Relaxed structures: V4NiPd

Biaxial strain was applied to V4NiPd in the (001) plane. Positive strain is tensile. Indices refer to the conventional cell of the ordered crystal (Cmmm). The atoms and the rest of the lattice relaxed, so that the only stress is the imposed one.

V4NiPd (Cmmm), relaxed in PBEsol:
{"group": "Cmmm", "cell": {"a": 3.941, "b": 12.012, "c": 3.217}, "sites": [["Ni", "2a", 0, 0, 0], ["Pd", "2c", 0, 0.5, 0.5], ["V", "4i", 0, 0.3316, 0], ["V", "4j", 0, 0.165, 0.5]]}

V4NiPd (Cmmm), relaxed in r2SCAN+rVV10:
{"group": "Cmmm", "cell": {"a": 3.954, "b": 12.036, "c": 3.231}, "sites": [["Ni", "2a", 0, 0, 0], ["Pd", "2c", 0, 0.5, 0.5], ["V", "4i", 0, 0.3318, 0], ["V", "4j", 0, 0.1649, 0.5]]}

V4NiPd (Cmmm), relaxed in HSE06:
{"group": "Cmmm", "cell": {"a": 3.954, "b": 12.147, "c": 3.191}, "sites": [["Ni", "2a", 0, 0, 0], ["Pd", "2c", 0, 0.5, 0.5], ["V", "4i", 0, 0.3307, 0], ["V", "4j", 0, 0.1666, 0.5]]}

V4NiPd (Cmmm), -3% biaxial strain in the (001) plane, relaxed in r2SCAN:
{"group": "Cmmm", "cell": {"a": 3.848, "b": 11.709, "c": 3.41}, "sites": [["Ni", "2a", 0, 0, 0], ["Pd", "2c", 0, 0.5, 0.5], ["V", "4i", 0, 0.3339, 0], ["V", "4j", 0, 0.1639, 0.5]]}

V4NiPd (Cmmm), -3% biaxial strain in the (001) plane, relaxed in PBEsol:
{"group": "P2/m", "cell": {"a": 3.822, "b": 3.391, "c": 6.131, "beta": 108.15}, "sites": [["Ni", "1a", 0, 0, 0], ["Pd", "1e", 0.5, 0.5, 0], ["V", "2m", 0.3338, 0, 0.6676], ["V", "2n", 0.164, 0.5, 0.3281]]}

V4NiPd (Cmmm), -3% biaxial strain in the (001) plane, relaxed in r2SCAN+rVV10:
{"group": "Cmmm", "cell": {"a": 3.836, "b": 11.676, "c": 3.401}, "sites": [["Ni", "2a", 0, 0, 0], ["Pd", "2c", 0, 0.5, 0.5], ["V", "4i", 0, 0.334, 0], ["V", "4j", 0, 0.1639, 0.5]]}

V4NiPd (Cmmm), -3% biaxial strain in the (001) plane, relaxed in HSE06:
{"group": "Cmmm", "cell": {"a": 3.834, "b": 11.786, "c": 3.352}, "sites": [["Ni", "2a", 0, 0, 0], ["Pd", "2c", 0, 0.5, 0.5], ["V", "4i", 0, 0.3332, 0], ["V", "4j", 0, 0.1649, 0.5]]}

V4NiPd (Cmmm), -1.5% biaxial strain in the (001) plane, relaxed in r2SCAN:
{"group": "Cmmm", "cell": {"a": 3.907, "b": 11.89, "c": 3.317}, "sites": [["Ni", "2a", 0, 0, 0], ["Pd", "2c", 0, 0.5, 0.5], ["V", "4i", 0, 0.3328, 0], ["V", "4j", 0, 0.1644, 0.5]]}

V4NiPd (Cmmm), -1.5% biaxial strain in the (001) plane, relaxed in PBEsol:
{"group": "P2/m", "cell": {"a": 3.881, "b": 3.297, "c": 6.226, "beta": 108.15}, "sites": [["Ni", "1a", 0, 0, 0], ["Pd", "1e", 0.5, 0.5, 0], ["V", "2m", 0.3326, 0, 0.6653], ["V", "2n", 0.1645, 0.5, 0.3289]]}

V4NiPd (Cmmm), -1.5% biaxial strain in the (001) plane, relaxed in r2SCAN+rVV10:
{"group": "Cmmm", "cell": {"a": 3.896, "b": 11.857, "c": 3.309}, "sites": [["Ni", "2a", 0, 0, 0], ["Pd", "2c", 0, 0.5, 0.5], ["V", "4i", 0, 0.3329, 0], ["V", "4j", 0, 0.1643, 0.5]]}

V4NiPd (Cmmm), -1.5% biaxial strain in the (001) plane, relaxed in HSE06:
{"group": "Cmmm", "cell": {"a": 3.894, "b": 11.968, "c": 3.266}, "sites": [["Ni", "2a", 0, 0, 0], ["Pd", "2c", 0, 0.5, 0.5], ["V", "4i", 0, 0.3319, 0], ["V", "4j", 0, 0.1657, 0.5]]}

V4NiPd (Cmmm), +1.5% biaxial strain in the (001) plane, relaxed in r2SCAN:
{"group": "Cmmm", "cell": {"a": 4.026, "b": 12.252, "c": 3.166}, "sites": [["Ni", "2a", 0, 0, 0], ["Pd", "2c", 0, 0.5, 0.5], ["V", "4i", 0, 0.3306, 0], ["V", "4j", 0, 0.1659, 0.5]]}

V4NiPd (Cmmm), +1.5% biaxial strain in the (001) plane, relaxed in PBEsol:
{"group": "P2/m", "cell": {"a": 3.999, "b": 3.145, "c": 6.415, "beta": 108.15}, "sites": [["Ni", "1a", 0, 0, 0], ["Pd", "1e", 0.5, 0.5, 0], ["V", "2m", 0.3306, 0, 0.6613], ["V", "2n", 0.1657, 0.5, 0.3314]]}

V4NiPd (Cmmm), +1.5% biaxial strain in the (001) plane, relaxed in r2SCAN+rVV10:
{"group": "Cmmm", "cell": {"a": 4.014, "b": 12.218, "c": 3.157}, "sites": [["Ni", "2a", 0, 0, 0], ["Pd", "2c", 0, 0.5, 0.5], ["V", "4i", 0, 0.3308, 0], ["V", "4j", 0, 0.1657, 0.5]]}

V4NiPd (Cmmm), +1.5% biaxial strain in the (001) plane, relaxed in HSE06:
{"group": "Cmmm", "cell": {"a": 4.012, "b": 12.333, "c": 3.133}, "sites": [["Ni", "2a", 0, 0, 0], ["Pd", "2c", 0, 0.5, 0.5], ["V", "4i", 0, 0.3297, 0], ["V", "4j", 0, 0.1673, 0.5]]}

V4NiPd (Cmmm), +3% biaxial strain in the (001) plane, relaxed in r2SCAN:
{"group": "Cmmm", "cell": {"a": 4.086, "b": 12.434, "c": 3.103}, "sites": [["Ni", "2a", 0, 0, 0], ["Pd", "2c", 0, 0.5, 0.5], ["V", "4i", 0, 0.3298, 0], ["V", "4j", 0, 0.1664, 0.5]]}

V4NiPd (Cmmm), +3% biaxial strain in the (001) plane, relaxed in PBEsol:
{"group": "P2/m", "cell": {"a": 4.058, "b": 3.08, "c": 6.51, "beta": 108.15}, "sites": [["Ni", "1a", 0, 0, 0], ["Pd", "1e", 0.5, 0.5, 0], ["V", "2m", 0.3298, 0, 0.6598], ["V", "2n", 0.1663, 0.5, 0.3325]]}

V4NiPd (Cmmm), +3% biaxial strain in the (001) plane, relaxed in r2SCAN+rVV10:
{"group": "Cmmm", "cell": {"a": 4.074, "b": 12.399, "c": 3.093}, "sites": [["Ni", "2a", 0, 0, 0], ["Pd", "2c", 0, 0.5, 0.5], ["V", "4i", 0, 0.33, 0], ["V", "4j", 0, 0.1662, 0.5]]}

V4NiPd (Cmmm), +3% biaxial strain in the (001) plane, relaxed in HSE06:
{"group": "Cmmm", "cell": {"a": 4.072, "b": 12.515, "c": 3.076}, "sites": [["Ni", "2a", 0, 0, 0], ["Pd", "2c", 0, 0.5, 0.5], ["V", "4i", 0, 0.3288, 0], ["V", "4j", 0, 0.1678, 0.5]]}

V4NiPd (Cmmm), +3% biaxial strain in the (001) plane, other dimensions held, relaxed in r2SCAN:
{"group": "Cmmm", "cell": {"a": 4.086, "b": 12.434, "c": 3.238}, "sites": [["Ni", "2a", 0, 0, 0], ["Pd", "2c", 0, 0.5, 0.5], ["V", "4i", 0, 0.3305, 0], ["V", "4j", 0, 0.1662, 0.5]]}

V4NiPd (Cmmm), +3% biaxial strain in the (001) plane, other dimensions held, relaxed in PBEsol:
{"group": "P2/m", "cell": {"a": 4.058, "b": 3.217, "c": 6.51, "beta": 108.15}, "sites": [["Ni", "1a", 0, 0, 0], ["Pd", "1e", 0.5, 0.5, 0], ["V", "2m", 0.3305, 0, 0.6612], ["V", "2n", 0.166, 0.5, 0.3319]]}

V4NiPd (Cmmm), +3% biaxial strain in the (001) plane, other dimensions held, relaxed in r2SCAN+rVV10:
{"group": "Cmmm", "cell": {"a": 4.074, "b": 12.399, "c": 3.229}, "sites": [["Ni", "2a", 0, 0, 0], ["Pd", "2c", 0, 0.5, 0.5], ["V", "4i", 0, 0.3307, 0], ["V", "4j", 0, 0.166, 0.5]]}

V4NiPd (Cmmm), +3% biaxial strain in the (001) plane, other dimensions held, relaxed in HSE06:
{"group": "Cmmm", "cell": {"a": 4.072, "b": 12.515, "c": 3.191}, "sites": [["Ni", "2a", 0, 0, 0], ["Pd", "2c", 0, 0.5, 0.5], ["V", "4i", 0, 0.3294, 0], ["V", "4j", 0, 0.1679, 0.5]]}
